Relaxed crystal structures

RhTeI (P3m1), relaxed in r2SCAN+D4:
{"group": "P3m1", "cell": {"a": 3.886, "c": 6.431}, "sites": [["Rh", "1a", 0, 0, 0], ["Te", "1c", "2/3", "1/3", 0.7881], ["I", "1b", "1/3", "2/3", 0.2489]]}

RhSeI (P3m1), relaxed in r2SCAN+D4:
{"group": "P3m1", "cell": {"a": 3.754, "c": 6.06}, "sites": [["Rh", "1a", 0, 0, 0], ["Se", "1c", "2/3", "1/3", 0.795], ["I", "1b", "1/3", "2/3", 0.2671]]}

IrTeI (P3m1), relaxed in r2SCAN+D4:
{"group": "P3m1", "cell": {"a": 3.929, "c": 6.33}, "sites": [["Ir", "1a", 0, 0, 0], ["Te", "1c", "2/3", "1/3", 0.7887], ["I", "1b", "1/3", "2/3", 0.2449]]}

RhTeI (C2/m), relaxed in r2SCAN+D4:
{"group": "C2/m", "cell": {"a": 14.405, "b": 3.871, "c": 6.97, "beta": 119.34}, "sites": [["Rh", "4i", 0.2495, 0, 0.2427], ["Te", "4i", 0.8538, 0, 0.1837], ["I", "4i", 0.3738, 0, 0.7006]]}

PtICl (Pc), relaxed in r2SCAN+D4:
{"group": "Pc", "cell": {"a": 5.256, "b": 4.774, "c": 6.614, "beta": 96.49}, "sites": [["Pt", "2a", 0, 0.2643, 0], ["I", "2a", 0.2613, 0.1022, 0.329], ["Cl", "2a", 0.7694, 0.5796, 0.1881]]}

PtIBr (Pc), relaxed in r2SCAN+D4:
{"group": "Pc", "cell": {"a": 6.053, "b": 4.25, "c": 7.063, "beta": 106.24}, "sites": [["Pt", "2a", 0, 0.2576, 0], ["I", "2a", 0.262, 0.0171, 0.3192], ["Br", "2a", 0.7545, 0.5113, 0.1865]]}

PtIBr (P3m1), relaxed in r2SCAN+D4:
{"group": "P3m1", "cell": {"a": 7.776, "c": 5.42}, "sites": [["Pt", "3d", 0.5038, 0.4962, 0], ["I", "3d", 0.1759, 0.8241, 0.2463], ["Br", "3d", 0.8156, 0.1844, 0.76]]}

PtIBr (P21/c), relaxed in r2SCAN+D4:
{"group": "P2_1/c", "cell": {"a": 6.365, "b": 8.685, "c": 6.789, "beta": 102.98}, "sites": [["Pt", "4e", 0.2306, 0.1252, 0.996], ["Br", "4e", -0.0106, 0.0714, 0.2261], ["I", "4e", 0.4586, 0.3279, 0.2309]]}

PtIBr (R-3), relaxed in r2SCAN+D4:
{"group": "R-3", "cell": {"a": 14.021, "c": 9.712}, "sites": [["Pt", "18f", 0.1686, 0.1142, 0.1537], ["Br", "18f", 0.2731, 0.0576, -0.0011], ["I", "18f", 0.827, 0.8829, 0.3087]]}

PtIBr (Pc), relaxed in r2SCAN+rVV10:
{"group": "Pc", "cell": {"a": 6.034, "b": 4.171, "c": 7.07, "beta": 107.1}, "sites": [["Pt", "2a", 0, 0.2579, 0], ["I", "2a", 0.266, 0.0041, 0.3183], ["Br", "2a", 0.7509, 0.5009, 0.1867]]}

RhTeI (P3m1), relaxed in r2SCAN+D4:
{"group": "P3m1", "cell": {"a": 7.867, "c": 6.3}, "sites": [["Rh", "1a", 0, 0, 0], ["Rh", "3d", 0.5031, 0.4969, 0.007], ["I", "3d", 0.1652, 0.8348, 0.2519], ["Te", "1c", "2/3", "1/3", 0.2137], ["Te", "3d", 0.8308, 0.1692, 0.7928], ["I", "1b", "1/3", "2/3", 0.7639]]}

RhTeI (F-43m), relaxed in r2SCAN+D4:
{"group": "F-43m", "cell": {"a": 11.196}, "sites": [["Rh", "16e", 0.1221, 0.1221, 0.1221], ["Te", "16e", 0.8917, 0.8917, 0.8917], ["I", "16e", 0.3711, 0.3711, 0.3711]]}

RhTeI (P21/m), relaxed in r2SCAN+D4:
{"group": "P2_1/m", "cell": {"a": 6.258, "b": 3.869, "c": 6.984, "beta": 92.19}, "sites": [["Rh", "2e", 0.0054, 0.25, 0.2425], ["Te", "2e", 0.7886, 0.25, 0.9187], ["I", "2e", 0.2446, 0.25, 0.5899]]}

IrTeI (P21/m), relaxed in r2SCAN+D4:
{"group": "P2_1/m", "cell": {"a": 6.191, "b": 3.917, "c": 6.991, "beta": 91.29}, "sites": [["Ir", "2e", 0.005, 0.25, 0.2411], ["Te", "2e", 0.7848, 0.25, 0.919], ["I", "2e", 0.2387, 0.25, 0.586]]}
